Relaxed structures: Pnma MoO3(100) on P4/nmm SrHBr(001)

5 cells of MoO3(100) on 4 of SrHBr(001), with [012] along [100]; the film is strained by +2.2% and −3.4% in the plane and +0.0% along its normal. The learned potential PET-MAD placed the film on the substrate, for up to three pairs of terminations. DFT then relaxed up to 6 Å on each side of the interface, with the rest of the substrate held and the rest of the film rigid, and the same atoms of each slab alone.

The interface (24 Br, 24 H, 30 Mo, 90 O and 24 Sr atoms), relaxed in r2SCAN+rVV10:
192
Lattice="8.4264 0 0 0 8.4264 0 0 0 56" pbc="T T F"
Br 2.106 0.003 7.112
Br 6.319 0.003 7.112
Br 2.106 4.216 7.112
Br 6.319 4.216 7.112
Sr 0.001 2.108 8.388
Sr 4.214 2.108 8.388
Sr 0.001 6.322 8.388
Sr 4.214 6.322 8.388
H 0.002 0.003 9.725
H 4.215 0.003 9.725
H 2.102 2.108 9.725
H 6.315 2.108 9.725
H 0.002 4.216 9.725
H 4.215 4.216 9.725
H 2.102 6.321 9.725
H 6.315 6.321 9.725
Sr 2.1 0.002 11.075
Sr 6.313 0.002 11.075
Sr 2.1 4.216 11.075
Sr 6.313 4.216 11.075
Br 0 2.107 12.252
Br 4.213 2.107 12.252
Br 0 6.32 12.252
Br 4.213 6.32 12.252
Br 2.107 0 14.448
Br 6.32 0 14.448
Br 2.107 4.213 14.448
Br 6.32 4.213 14.448
Sr 0 2.107 15.61
Sr 4.213 2.107 15.61
Sr 0 6.32 15.61
Sr 4.213 6.32 15.61
H 0 0 16.971
H 4.213 0 16.971
H 2.107 2.107 16.971
H 6.32 2.107 16.971
H 0 4.213 16.971
H 4.213 4.213 16.971
H 2.107 6.32 16.971
H 6.32 6.32 16.971
Sr 2.107 0 18.332
Sr 6.32 0 18.332
Sr 2.107 4.213 18.332
Sr 6.32 4.213 18.332
Br 0 2.107 19.495
Br 4.213 2.107 19.495
Br 0 6.32 19.495
Br 4.213 6.32 19.495
Br 2.107 0 21.691
Br 6.32 0 21.691
Br 2.107 4.213 21.691
Br 6.32 4.213 21.691
Sr 4.212 2.107 22.796
Sr 8.42 2.115 22.821
Sr 4.219 6.319 22.818
Sr 0.002 6.329 22.86
H 0 0.044 24.128
H 4.216 0.013 24.143
H 2.118 2.112 24.143
H 6.29 2.114 24.143
H 4.212 4.191 24.145
H 8.424 4.204 24.142
H 2.145 6.321 24.134
H 6.299 6.325 24.14
Sr 2.133 0.025 25.464
Sr 6.299 0.03 25.482
Sr 2.12 4.197 25.464
Sr 6.299 4.203 25.479
Br 0.032 6.389 26.445
Br 8.382 2.126 26.63
Br 4.242 6.283 26.645
Br 4.186 2.079 26.752
O 6.579 0.763 29.073
O 1.673 2.643 29.114
O 5.102 4.244 29.087
O 3.195 7.784 29.089
O 8.213 5.691 29.202
Mo 6.715 0.897 30.734
Mo 3.337 7.667 30.747
Mo 1.694 2.603 30.778
Mo 5.046 4.28 30.755
Mo 8.388 5.936 30.839
O 8.302 1.665 30.94
O 1.546 6.724 30.979
O 3.276 3.358 31.085
O 4.915 8.402 31.058
O 5.718 2.469 31.226
O 6.592 5.019 31.184
O 4.014 5.864 31.171
O 2.327 0.82 31.279
O 0.671 4.153 31.32
O 7.387 7.539 31.251
O 3.181 7.539 33.146
O 6.571 0.81 33.152
O 1.505 2.484 33.181
O 4.867 4.173 33.177
O 8.25 5.866 33.161
O 3.984 1.605 33.362
O 7.347 3.3 33.364
O 2.295 4.99 33.364
O 5.658 6.678 33.356
O 0.605 8.356 33.36
Mo 2.167 0.713 33.654
Mo 5.535 2.409 33.654
Mo 0.484 4.08 33.655
Mo 3.854 5.777 33.656
Mo 7.216 7.473 33.654
O 2.247 0.761 35.32
O 5.617 2.447 35.32
O 0.561 4.132 35.32
O 3.932 5.817 35.32
O 7.303 7.503 35.32
O 8.144 1.603 35.9
O 3.088 3.289 35.9
O 6.459 4.974 35.9
O 1.403 6.659 35.9
O 4.774 8.345 35.9
Mo 8.061 1.566 37.57
Mo 3.005 3.252 37.57
Mo 6.376 4.937 37.57
Mo 1.32 6.622 37.57
Mo 4.69 8.308 37.57
O 6.465 0.868 37.854
O 1.409 2.553 37.854
O 4.779 4.239 37.854
O 8.15 5.924 37.854
O 3.094 7.609 37.854
O 0.636 0.016 38.062
O 4.007 1.702 38.062
O 7.377 3.387 38.062
O 2.321 5.072 38.062
O 5.692 6.757 38.062
O 4.866 0.014 39.956
O 8.237 1.699 39.956
O 3.181 3.384 39.956
O 6.551 5.069 39.956
O 1.495 6.755 39.956
O 2.405 0.857 40.168
O 5.775 2.542 40.168
O 0.719 4.228 40.168
O 4.09 5.913 40.168
O 7.46 7.598 40.168
Mo 0.817 0.14 40.45
Mo 4.188 1.825 40.45
Mo 7.558 3.51 40.45
Mo 2.502 5.195 40.45
Mo 5.873 6.881 40.45
O 0.737 0.097 42.12
O 4.108 1.782 42.12
O 7.478 3.467 42.12
O 2.423 5.152 42.12
O 5.793 6.838 42.12
O 6.636 0.939 42.705
O 1.58 2.624 42.705
O 4.951 4.309 42.705
O 8.321 5.995 42.705
O 3.265 7.68 42.705
Mo 6.71 0.977 44.373
Mo 1.654 2.662 44.373
Mo 5.025 4.348 44.373
Mo 8.395 6.033 44.373
Mo 3.34 7.718 44.373
O 4.904 0.07 44.669
O 8.275 1.756 44.669
O 3.219 3.441 44.669
O 6.59 5.126 44.669
O 1.534 6.812 44.669
O 2.326 0.888 44.854
O 5.697 2.574 44.854
O 0.641 4.259 44.854
O 4.012 5.944 44.854
O 7.382 7.63 44.854
O 6.558 0.9 46.783
O 1.502 2.586 46.783
O 4.873 4.271 46.783
O 8.243 5.956 46.783
O 3.187 7.641 46.783
O 0.6 0.044 46.989
O 3.97 1.729 46.989
O 7.341 3.414 46.989
O 2.285 5.1 46.989
O 5.656 6.785 46.989
Mo 2.187 0.788 47.28
Mo 5.558 2.473 47.28
Mo 0.502 4.159 47.28
Mo 3.872 5.844 47.28
Mo 7.243 7.529 47.28
O 2.268 0.827 48.941
O 5.639 2.513 48.941
O 0.583 4.198 48.941
O 3.954 5.883 48.941
O 7.324 7.568 48.941

The strained slab of Pnma MoO3(100) alone (30 Mo and 90 O atoms), relaxed in r2SCAN+rVV10:
120
Lattice="8.4264 0 0 0 8.4264 0 0 0 33.6" pbc="T T F"
O 6.639 0.877 6.931
O 1.584 2.563 6.931
O 4.953 4.247 6.931
O 8.326 5.934 6.931
O 3.268 7.618 6.931
Mo 6.716 0.915 8.591
Mo 1.66 2.601 8.592
Mo 5.03 4.286 8.591
Mo 8.401 5.971 8.591
Mo 3.345 7.657 8.592
O 8.321 1.625 8.885
O 3.265 3.31 8.885
O 6.635 4.995 8.884
O 1.58 6.68 8.885
O 4.95 8.366 8.884
O 2.353 0.78 9.085
O 5.724 2.465 9.085
O 0.668 4.15 9.085
O 4.039 5.836 9.085
O 7.409 7.521 9.085
O 6.576 0.783 11.009
O 1.52 2.469 11.009
O 4.891 4.154 11.009
O 8.261 5.839 11.009
O 3.206 7.525 11.009
O 4.009 1.574 11.206
O 7.379 3.259 11.206
O 2.324 4.944 11.206
O 5.694 6.629 11.206
O 0.638 8.314 11.206
Mo 2.161 0.751 11.499
Mo 5.532 2.436 11.499
Mo 0.476 4.122 11.499
Mo 3.846 5.807 11.499
Mo 7.217 7.492 11.499
O 2.244 0.789 13.165
O 5.615 2.474 13.165
O 0.559 4.159 13.165
O 3.929 5.845 13.165
O 7.3 7.53 13.165
O 8.141 1.631 13.745
O 3.086 3.316 13.745
O 6.456 5.001 13.745
O 1.4 6.686 13.745
O 4.771 8.372 13.745
Mo 8.058 1.594 15.415
Mo 3.002 3.279 15.415
Mo 6.373 4.964 15.415
Mo 1.317 6.65 15.415
Mo 4.688 8.335 15.415
O 6.462 0.895 15.699
O 1.406 2.58 15.699
O 4.777 4.266 15.699
O 8.147 5.951 15.699
O 3.091 7.636 15.699
O 0.633 0.043 15.907
O 4.004 1.729 15.907
O 7.374 3.414 15.907
O 2.318 5.099 15.907
O 5.689 6.785 15.907
O 4.863 0.041 17.802
O 8.234 1.726 17.802
O 3.178 3.411 17.802
O 6.548 5.097 17.802
O 1.493 6.782 17.802
O 2.402 0.884 18.013
O 5.772 2.57 18.013
O 0.716 4.255 18.013
O 4.087 5.94 18.013
O 7.458 7.625 18.013
Mo 0.814 0.167 18.296
Mo 4.185 1.852 18.296
Mo 7.556 3.537 18.296
Mo 2.5 5.223 18.296
Mo 5.87 6.908 18.296
O 0.735 0.124 19.965
O 4.105 1.809 19.965
O 7.476 3.494 19.965
O 2.42 5.18 19.965
O 5.79 6.865 19.965
O 6.633 0.966 20.55
O 1.577 2.651 20.55
O 4.948 4.337 20.55
O 8.319 6.022 20.55
O 3.263 7.707 20.55
Mo 6.707 1.004 22.218
Mo 1.651 2.69 22.218
Mo 5.022 4.375 22.218
Mo 8.393 6.06 22.218
Mo 3.337 7.746 22.218
O 4.902 0.098 22.514
O 8.272 1.783 22.514
O 3.216 3.468 22.514
O 6.587 5.153 22.514
O 1.531 6.839 22.514
O 2.324 0.916 22.699
O 5.694 2.601 22.699
O 0.638 4.286 22.699
O 4.009 5.972 22.699
O 7.379 7.657 22.699
O 6.555 0.928 24.629
O 1.499 2.613 24.629
O 4.87 4.298 24.629
O 8.24 5.983 24.629
O 3.185 7.669 24.629
O 0.597 0.071 24.834
O 3.967 1.756 24.834
O 7.338 3.442 24.834
O 2.282 5.127 24.834
O 5.653 6.812 24.834
Mo 2.184 0.815 25.126
Mo 5.555 2.501 25.126
Mo 0.499 4.186 25.126
Mo 3.869 5.871 25.126
Mo 7.24 7.556 25.126
O 2.266 0.855 26.786
O 5.636 2.54 26.786
O 0.58 4.225 26.786
O 3.951 5.91 26.786
O 7.321 7.596 26.786
